Relaxed structures: P63/mmc AuSn(10-10) on I41/amd Mo2N(001)

3 cells of AuSn(10-10) on 4 of Mo2N(001), with [1-210] along [100]; the film is strained by +1.6% and −1.8% in the plane and +0.5% along its normal. The learned potential PET-MAD placed the film on the substrate, for up to three pairs of terminations. DFT then relaxed up to 6 Å on each side of the interface, with the rest of the substrate held and the rest of the film rigid, and the same atoms of each slab alone.

The interface (24 Au, 48 Mo, 24 N and 24 Sn atoms), relaxed in r2SCAN+rVV10:
120
Lattice="4.2552 0 0 0 17.021 0 0 0 40.32" pbc="T T F"
N 4.229 2.052 7.388
N 4.229 6.308 7.388
N 4.229 10.563 7.388
N 4.229 14.818 7.388
Mo 2.103 2.256 7.683
Mo 4.241 4.224 7.731
Mo 2.103 6.511 7.683
Mo 4.241 8.479 7.731
Mo 2.103 10.767 7.683
Mo 4.241 12.735 7.731
Mo 2.103 15.022 7.683
Mo 4.241 16.99 7.731
Mo 2.103 0.007 9.44
Mo 2.103 4.263 9.44
Mo 2.103 8.518 9.44
Mo 2.103 12.773 9.44
Mo 4.226 2.08 9.558
Mo 4.226 6.335 9.558
Mo 4.226 10.59 9.558
Mo 4.226 14.845 9.558
N 2.089 2.107 9.68
N 2.089 6.362 9.68
N 2.089 10.617 9.68
N 2.089 14.873 9.68
Mo 4.222 0.022 11.485
Mo 4.222 4.277 11.485
Mo 4.222 8.533 11.485
Mo 4.222 12.788 11.485
N 2.078 0.001 11.566
N 2.078 4.256 11.566
N 2.078 8.511 11.566
N 2.078 12.767 11.566
Mo 2.145 2.131 11.75
Mo 2.145 6.386 11.75
Mo 2.145 10.641 11.75
Mo 2.145 14.897 11.75
Mo 0.002 2.129 13.369
Mo 0 6.382 13.394
Mo 0.001 10.639 13.38
Mo 0 14.896 13.394
N 0 0 13.577
N 0 4.258 13.576
Mo 2.128 4.262 13.648
N 4.253 8.51 13.593
N 4.253 12.768 13.594
Mo 2.128 17.01 13.648
Mo 2.127 8.501 13.66
Mo 2.128 12.768 13.661
N 0.007 2.127 15.423
N 0.007 10.638 15.449
Mo 2.135 2.129 15.499
N 0.003 6.383 15.48
Mo 2.135 10.637 15.55
N 0.003 14.892 15.479
Mo 2.131 6.382 15.59
Mo 2.131 14.895 15.589
Mo 4.25 0.005 15.68
Mo 4.25 4.252 15.679
Mo 0.007 8.496 15.702
Mo 0.007 12.783 15.702
Mo 2.141 0.016 17.462
N 2.089 2.128 17.523
Mo 4.214 2.13 17.471
Mo 2.142 4.241 17.462
Mo 4.227 6.336 17.538
Mo 2.138 8.512 17.481
Mo 4.247 10.64 17.49
Mo 2.139 12.765 17.48
Mo 4.227 14.946 17.538
N 2.129 10.639 17.594
N 2.108 6.348 17.654
N 2.108 14.93 17.654
Sn 0.077 8.443 19.429
Sn 0.076 12.836 19.427
Au 0.011 0.159 19.464
Au 0.011 4.101 19.464
Sn 2.139 2.132 20.138
Au 3.219 6.294 20.859
Au 2.208 9.178 20.89
Au 2.207 12.106 20.89
Au 3.22 14.987 20.857
Sn 1.077 4.882 21.973
Sn 0.131 10.642 22.046
Sn 1.078 16.399 21.972
Sn 2.679 2.131 23.103
Sn 2.623 7.711 23.21
Sn 2.623 13.572 23.21
Au 0.546 0.732 24.41
Au 0.546 3.529 24.411
Au 0.494 6.352 24.421
Au 0.493 14.931 24.421
Au 0.504 9.208 24.485
Au 0.503 12.074 24.485
Sn 2.642 4.968 25.722
Sn 2.642 10.642 25.722
Sn 2.642 16.315 25.722
Sn 0.514 2.131 26.933
Sn 0.514 7.805 26.933
Sn 0.514 13.478 26.933
Au 2.642 0.712 28.213
Au 2.641 3.55 28.213
Au 2.642 6.386 28.213
Au 2.641 9.223 28.213
Au 2.642 12.06 28.213
Au 2.641 14.897 28.213
Sn 0.515 4.969 29.411
Sn 0.515 10.642 29.411
Sn 0.515 16.316 29.411
Sn 2.667 2.131 30.73
Sn 2.667 7.805 30.73
Sn 2.667 13.479 30.73
Au 0.54 0.723 31.881
Au 0.539 3.536 31.876
Au 0.54 6.397 31.881
Au 0.539 9.21 31.876
Au 0.54 12.071 31.881
Au 0.539 14.883 31.876
Sn 2.669 4.967 33.056
Sn 2.669 10.641 33.056
Sn 2.669 16.315 33.056

The strained slab of P63/mmc AuSn(10-10) alone (24 Au and 24 Sn atoms), relaxed in r2SCAN+rVV10:
48
Lattice="4.2552 0 0 0 17.021 0 0 0 26.88" pbc="T T F"
Sn 0.621 2.128 6.687
Sn 0.622 7.8 6.689
Sn 0.62 13.476 6.688
Au 2.747 0.708 7.898
Au 2.75 3.55 7.897
Au 2.75 6.381 7.899
Au 2.749 9.224 7.896
Au 2.748 12.055 7.899
Au 2.748 14.898 7.897
Sn 0.619 4.965 9.003
Sn 0.617 10.639 9.002
Sn 0.617 16.313 9.002
Sn 2.685 2.13 10.378
Sn 2.684 7.804 10.379
Sn 2.684 13.478 10.379
Au 0.554 0.695 11.563
Au 0.554 3.565 11.562
Au 0.553 6.369 11.563
Au 0.553 9.239 11.562
Au 0.553 12.042 11.563
Au 0.553 14.913 11.562
Sn 2.678 4.967 12.824
Sn 2.678 10.641 12.824
Sn 2.678 16.315 12.824
Sn 0.55 2.131 14.035
Sn 0.55 7.804 14.035
Sn 0.55 13.478 14.035
Au 2.678 0.712 15.315
Au 2.677 3.549 15.315
Au 2.678 6.386 15.315
Au 2.677 9.223 15.315
Au 2.678 12.059 15.315
Au 2.677 14.896 15.315
Sn 0.551 4.968 16.513
Sn 0.551 10.642 16.513
Sn 0.551 16.316 16.513
Sn 2.703 2.131 17.832
Sn 2.703 7.804 17.832
Sn 2.703 13.478 17.832
Au 0.576 0.723 18.983
Au 0.575 3.536 18.978
Au 0.576 6.396 18.983
Au 0.575 9.209 18.978
Au 0.576 12.07 18.983
Au 0.575 14.883 18.978
Sn 2.705 4.967 20.158
Sn 2.705 10.64 20.158
Sn 2.705 16.314 20.158
